Relaxed structures: P63/mmc BN(0001) on F-43m CdS(110)

14 cells of BN(0001) on 3 of CdS(110), with [1-100] along [1-10]; the film is strained by +0.4% and −4.4% in the plane and −0.9% along its normal. The learned potential PET-MAD placed the film on the substrate, for up to three pairs of terminations. DFT then relaxed up to 6 Å on each side of the interface, with the rest of the substrate held and the rest of the film rigid, and the same atoms of each slab alone.

The interface (84 B, 33 Cd, 84 N and 33 S atoms), relaxed in r2SCAN+rVV10:
234
Lattice="4.1451 0 0 0 17.5861 0 0 0 53.76" pbc="T T F"
S 2.08 1.59 6.639
S 2.08 7.452 6.639
S 2.08 13.314 6.639
Cd 0.007 0.443 7.288
Cd 0.007 6.305 7.288
Cd 0.007 12.167 7.288
Cd 2.078 2.965 8.736
Cd 2.078 8.827 8.736
Cd 2.078 14.689 8.736
S 0.005 4.418 8.905
S 0.005 10.28 8.905
S 0.005 16.142 8.905
S 2.076 1.511 10.877
S 2.076 7.373 10.877
S 2.076 13.235 10.877
Cd 0.003 0.048 10.971
Cd 0.003 5.91 10.971
Cd 0.003 11.772 10.971
Cd 2.072 2.931 12.981
S 0 4.397 12.981
Cd 2.072 8.793 12.981
S 0 10.258 12.981
Cd 2.072 14.655 12.981
S 0 16.121 12.981
Cd 0 0 15.054
S 2.072 1.466 15.054
Cd 0 5.862 15.054
S 2.072 7.328 15.054
Cd 0 11.724 15.054
S 2.072 13.19 15.054
Cd 2.072 2.931 17.126
S 0 4.397 17.126
Cd 2.072 8.793 17.126
S 0 10.258 17.126
Cd 2.072 14.655 17.126
S 0 16.121 17.126
Cd 0 0 19.199
S 2.072 1.466 19.199
Cd 0 5.862 19.199
S 2.072 7.328 19.199
Cd 0 11.724 19.199
S 2.072 13.19 19.199
Cd 2.072 2.931 21.271
S 0 4.397 21.271
Cd 2.072 8.793 21.271
S 0 10.258 21.271
Cd 2.072 14.655 21.271
S 0 16.121 21.271
Cd 4.136 0.027 23.308
Cd 4.138 5.887 23.31
Cd 4.138 11.756 23.303
S 2.063 1.495 23.361
S 2.065 7.351 23.354
S 2.065 13.22 23.36
S 4.125 4.421 25.395
S 4.123 10.27 25.372
S 4.127 16.132 25.385
Cd 2.053 2.955 25.474
Cd 2.051 8.806 25.465
Cd 2.054 14.669 25.481
Cd 4.122 0.395 27.054
Cd 4.103 6.26 27.082
Cd 4.11 12.102 27.058
S 2.049 1.597 27.582
S 2.031 7.476 27.589
S 2.037 13.308 27.585
N 3.697 0.784 30.746
N 3.697 3.295 30.732
B 3.023 4.549 30.715
N 1.624 4.552 30.736
N 3.697 5.808 30.683
N 3.698 8.317 30.734
N 1.625 9.575 30.743
B 3.023 9.572 30.713
B 0.952 10.831 30.735
N 3.696 10.832 30.674
B 3.023 12.09 30.742
N 3.697 15.858 30.718
B 3.022 17.114 30.743
B 0.952 0.787 30.789
N 1.623 2.042 30.85
B 3.02 2.04 30.774
B 0.951 3.293 30.77
B 0.952 5.81 30.753
N 1.623 7.063 30.829
B 3.02 7.064 30.75
B 0.952 8.319 30.765
N 1.624 12.086 30.786
B 0.951 13.345 30.781
N 3.697 13.345 30.756
N 1.623 14.601 30.805
B 3.021 14.6 30.756
B 0.952 15.855 30.76
N 1.623 17.114 30.761
N 1.017 0.818 34.036
B 3.764 0.818 34.035
B 1.691 2.074 34.032
N 3.09 2.074 34.033
N 1.018 3.331 34.032
B 3.764 3.33 34.03
B 1.691 4.587 34.027
N 3.09 4.586 34.023
N 1.016 5.842 34.026
B 3.763 5.843 34.025
B 1.69 7.099 34.023
N 3.089 7.099 34.023
N 1.018 8.356 34.024
B 3.764 8.355 34.022
B 1.691 9.612 34.021
N 3.09 9.611 34.019
N 1.016 10.868 34.022
B 3.762 10.867 34.022
B 1.691 12.123 34.025
N 3.09 12.124 34.023
N 1.018 13.379 34.03
B 3.764 13.38 34.028
B 1.691 14.635 34.029
N 3.09 14.637 34.029
N 1.018 15.891 34.032
B 3.764 15.893 34.031
B 1.691 17.148 34.033
N 3.09 17.148 34.03
B 0.911 0.82 37.292
N 3.658 0.82 37.291
N 1.585 2.076 37.291
B 2.984 2.076 37.292
B 0.911 3.332 37.292
N 3.658 3.332 37.291
N 1.585 4.588 37.291
B 2.984 4.588 37.292
B 0.911 5.844 37.292
N 3.658 5.844 37.291
N 1.585 7.1 37.291
B 2.984 7.101 37.292
B 0.911 8.357 37.292
N 3.658 8.357 37.291
N 1.585 9.613 37.291
B 2.984 9.613 37.292
B 0.911 10.869 37.292
N 3.658 10.869 37.291
N 1.585 12.125 37.291
B 2.984 12.125 37.292
B 0.911 13.381 37.292
N 3.658 13.381 37.291
N 1.585 14.637 37.291
B 2.984 14.637 37.292
B 0.911 15.893 37.292
N 3.658 15.893 37.291
N 1.585 17.149 37.291
B 2.984 17.15 37.292
N 0.915 0.817 40.497
B 3.66 0.817 40.498
B 1.588 2.074 40.498
N 2.987 2.073 40.497
N 0.915 3.33 40.497
B 3.66 3.33 40.498
B 1.588 4.586 40.498
N 2.987 4.586 40.497
N 0.915 5.842 40.497
B 3.66 5.842 40.498
B 1.588 7.098 40.498
N 2.987 7.098 40.497
N 0.915 8.354 40.497
B 3.66 8.354 40.498
B 1.588 9.611 40.498
N 2.987 9.61 40.497
N 0.915 10.867 40.497
B 3.66 10.867 40.498
B 1.588 12.123 40.498
N 2.987 12.123 40.497
N 0.915 13.379 40.497
B 3.66 13.379 40.498
B 1.588 14.635 40.498
N 2.987 14.635 40.497
N 0.915 15.891 40.497
B 3.66 15.891 40.498
B 1.588 17.147 40.498
N 2.987 17.147 40.497
B 0.882 0.801 43.789
N 3.628 0.801 43.789
N 1.555 2.057 43.789
B 2.955 2.057 43.789
B 0.882 3.313 43.789
N 3.628 3.313 43.789
N 1.555 4.569 43.789
B 2.955 4.569 43.789
B 0.882 5.825 43.789
N 3.628 5.825 43.789
N 1.555 7.082 43.789
B 2.955 7.082 43.789
B 0.882 8.338 43.789
N 3.628 8.338 43.789
N 1.555 9.594 43.789
B 2.955 9.594 43.789
N 3.628 10.85 43.789
B 0.882 10.85 43.789
N 1.555 12.106 43.789
B 2.955 12.106 43.789
B 0.882 13.362 43.789
N 3.628 13.362 43.789
N 1.555 14.618 43.789
B 2.955 14.619 43.789
B 0.882 15.875 43.789
N 3.628 15.875 43.789
N 1.555 17.131 43.789
B 2.955 17.131 43.789
N 0.945 0.817 47.09
B 3.692 0.817 47.092
B 1.619 2.073 47.092
N 3.018 2.073 47.09
N 0.945 3.329 47.09
B 3.692 3.329 47.092
B 1.619 4.585 47.092
N 3.018 4.585 47.09
N 0.945 5.841 47.09
B 3.692 5.841 47.092
B 1.619 7.098 47.092
N 3.018 7.097 47.09
N 0.945 8.354 47.09
B 3.692 8.354 47.092
B 1.619 9.61 47.092
N 3.018 9.61 47.09
N 0.945 10.866 47.09
B 3.692 10.866 47.092
B 1.619 12.122 47.092
N 3.018 12.122 47.09
N 0.945 13.378 47.09
B 3.692 13.378 47.092
B 1.619 14.634 47.092
N 3.018 14.634 47.09
N 0.945 15.89 47.09
B 3.692 15.891 47.092
B 1.619 17.147 47.092
N 3.018 17.147 47.09

The strained slab of P63/mmc BN(0001) alone (84 B and 84 N atoms), relaxed in r2SCAN+rVV10:
168
Lattice="4.1451 0 0 0 17.5861 0 0 0 30.24" pbc="T T F"
B 0.992 0.8 6.931
N 3.738 0.8 6.928
N 1.665 2.057 6.928
B 3.064 2.056 6.931
B 0.992 3.313 6.931
N 3.738 3.312 6.928
N 1.666 4.57 6.928
B 3.065 4.569 6.931
B 0.992 5.826 6.931
N 3.738 5.825 6.928
N 1.665 7.082 6.928
B 3.064 7.081 6.931
B 0.991 8.338 6.931
N 3.737 8.338 6.928
N 1.665 9.594 6.928
B 3.064 9.594 6.931
B 0.991 10.85 6.931
N 3.737 10.85 6.928
N 1.665 12.106 6.928
B 3.064 12.106 6.931
B 0.991 13.361 6.931
N 3.737 13.363 6.928
N 1.663 14.618 6.928
B 3.062 14.618 6.931
B 0.991 15.874 6.931
N 3.737 15.874 6.928
N 1.665 17.13 6.928
B 3.064 17.13 6.931
N 1.044 0.825 10.228
B 3.79 0.825 10.229
B 1.717 2.081 10.229
N 3.116 2.081 10.228
N 1.043 3.337 10.228
B 3.789 3.337 10.229
B 1.717 4.593 10.229
N 3.116 4.593 10.228
N 1.043 5.848 10.228
B 3.789 5.85 10.229
B 1.717 7.105 10.229
N 3.116 7.106 10.228
N 1.043 8.361 10.229
B 3.789 8.361 10.229
B 1.716 9.618 10.229
N 3.116 9.618 10.229
N 1.043 10.874 10.228
B 3.789 10.874 10.229
B 1.717 12.13 10.229
N 3.116 12.131 10.228
N 1.044 13.387 10.228
B 3.79 13.387 10.229
B 1.717 14.643 10.229
N 3.116 14.643 10.228
N 1.044 15.9 10.228
B 3.789 15.899 10.229
B 1.718 17.156 10.228
N 3.117 17.155 10.228
B 1.01 0.831 13.519
N 3.756 0.831 13.518
N 1.683 2.087 13.518
B 3.082 2.087 13.519
B 1.01 3.343 13.519
N 3.756 3.343 13.518
N 1.683 4.599 13.518
B 3.082 4.599 13.519
B 1.01 5.855 13.519
N 3.756 5.855 13.518
N 1.683 7.111 13.518
B 3.082 7.111 13.519
B 1.01 8.367 13.519
N 3.756 8.367 13.518
N 1.683 9.623 13.518
B 3.082 9.624 13.519
B 1.01 10.88 13.519
N 3.756 10.88 13.518
N 1.683 12.136 13.518
B 3.082 12.136 13.519
B 1.01 13.392 13.519
N 3.756 13.392 13.518
N 1.683 14.648 13.518
B 3.082 14.648 13.519
B 1.01 15.904 13.519
N 3.756 15.904 13.518
N 1.683 17.16 13.518
B 3.082 17.161 13.519
N 1.013 0.828 16.724
B 3.759 0.828 16.725
B 1.686 2.084 16.725
N 3.085 2.084 16.724
N 1.013 3.341 16.724
B 3.759 3.341 16.725
B 1.686 4.597 16.725
N 3.085 4.597 16.724
N 1.013 5.853 16.724
B 3.759 5.853 16.725
B 1.686 7.109 16.725
N 3.085 7.109 16.724
N 1.013 8.365 16.724
B 3.759 8.365 16.725
B 1.686 9.621 16.725
N 3.085 9.621 16.724
N 1.013 10.877 16.724
B 3.759 10.877 16.725
B 1.686 12.134 16.725
N 3.085 12.133 16.724
N 1.013 13.39 16.724
B 3.759 13.39 16.725
B 1.686 14.646 16.725
N 3.085 14.646 16.724
N 1.013 15.902 16.724
B 3.759 15.902 16.725
B 1.686 17.158 16.725
N 3.085 17.158 16.724
B 0.98 0.812 20.016
N 3.726 0.812 20.016
N 1.653 2.068 20.016
B 3.053 2.068 20.016
B 0.98 3.324 20.016
N 3.726 3.324 20.016
N 1.653 4.58 20.016
B 3.053 4.58 20.016
B 0.98 5.836 20.016
N 3.726 5.836 20.016
N 1.653 7.092 20.016
B 3.053 7.093 20.016
B 0.98 8.349 20.016
N 3.726 8.349 20.016
N 1.653 9.605 20.016
B 3.053 9.605 20.016
B 0.98 10.861 20.016
N 3.726 10.861 20.016
N 1.653 12.117 20.016
B 3.053 12.117 20.016
B 0.98 13.373 20.016
N 3.726 13.373 20.016
N 1.653 14.629 20.016
B 3.053 14.629 20.016
B 0.98 15.886 20.016
N 3.726 15.886 20.016
N 1.653 17.142 20.016
B 3.053 17.142 20.016
N 1.044 0.828 23.317
B 3.79 0.828 23.319
B 1.717 2.084 23.319
N 3.116 2.084 23.317
N 1.044 3.34 23.317
B 3.79 3.34 23.319
B 1.717 4.596 23.319
N 3.116 4.596 23.317
N 1.044 5.852 23.317
B 3.79 5.852 23.319
B 1.717 7.108 23.319
N 3.116 7.108 23.317
N 1.044 8.364 23.317
B 3.79 8.364 23.319
B 1.717 9.621 23.319
N 3.116 9.621 23.317
N 1.044 10.877 23.317
B 3.79 10.877 23.319
B 1.717 12.133 23.319
N 3.116 12.133 23.317
N 1.044 13.389 23.317
B 3.79 13.389 23.319
B 1.717 14.645 23.319
N 3.116 14.645 23.317
N 1.044 15.901 23.317
B 3.79 15.901 23.319
B 1.717 17.158 23.319
N 3.116 17.157 23.317
